Relaxed structures from a DFT study of gaseous Si(OMe)3; name: trimethoxosilicon

They can include metastable forms and fragments. An ion may have rearranged or come apart. Learned potentials proposed many of the starting structures.

The neutral form of Si(OMe)3 (3 C, 9 H, 3 O and 1 Si atoms, doublet), relaxed in ωB97X-D3(BJ):
16
pbc="F F F"
Si -0.412 -0.18 0.093
C 1.099 -1.464 1.943
O 0.789 -1.184 0.585
H 1.379 -0.544 2.481
H 1.948 -2.163 1.963
H 0.245 -1.933 2.461
C -0.1 -0.952 -2.487
O -0.239 0.077 -1.518
H 0.005 -0.48 -3.475
H 0.794 -1.565 -2.286
H -0.985 -1.61 -2.504
C -0.936 2.443 0.529
O -0.231 1.257 0.865
H -0.722 2.749 -0.508
H -2.025 2.309 0.642
H -0.609 3.241 1.213

The cation of Si(OMe)3 (3 C, 9 H, 3 O and 1 Si atoms, charge +1, singlet), relaxed in ωB97X-D3(BJ):
16
pbc="F F F"
Si 0 0.001 -0.001
C 1.113 -1.512 2.037
O 0.69 -1.225 0.676
H 0.883 -0.664 2.696
H 2.193 -1.7 2.01
H 0.577 -2.412 2.362
C -0.11 -1.016 -2.576
O -0.319 -0.028 -1.529
H 0.52 -0.549 -3.343
H 0.376 -1.912 -2.166
H -1.095 -1.264 -2.991
C -1.003 2.528 0.539
O -0.372 1.255 0.851
H -1.259 2.577 -0.528
H -1.905 2.604 1.158
H -0.29 3.318 0.805

The anion of Si(OMe)3 (3 C, 9 H, 3 O and 1 Si atoms, charge -1, singlet), relaxed in ωB97X-D3(BJ):
16
pbc="F F F"
Si 0.491 -0.778 0.706
C 0.762 1.866 1.277
O -0.001 0.904 0.618
H 1.234 1.469 2.202
H 1.582 2.261 0.639
H 0.125 2.727 1.566
C 1.26 -0.373 -1.885
O 1.598 -0.857 -0.61
H 0.761 0.613 -1.833
H 2.181 -0.266 -2.491
H 0.575 -1.061 -2.417
C -2.145 -1.296 0.464
O -0.897 -1.374 -0.154
H -2.103 -1.584 1.538
H -2.568 -0.271 0.42
H -2.856 -1.981 -0.038
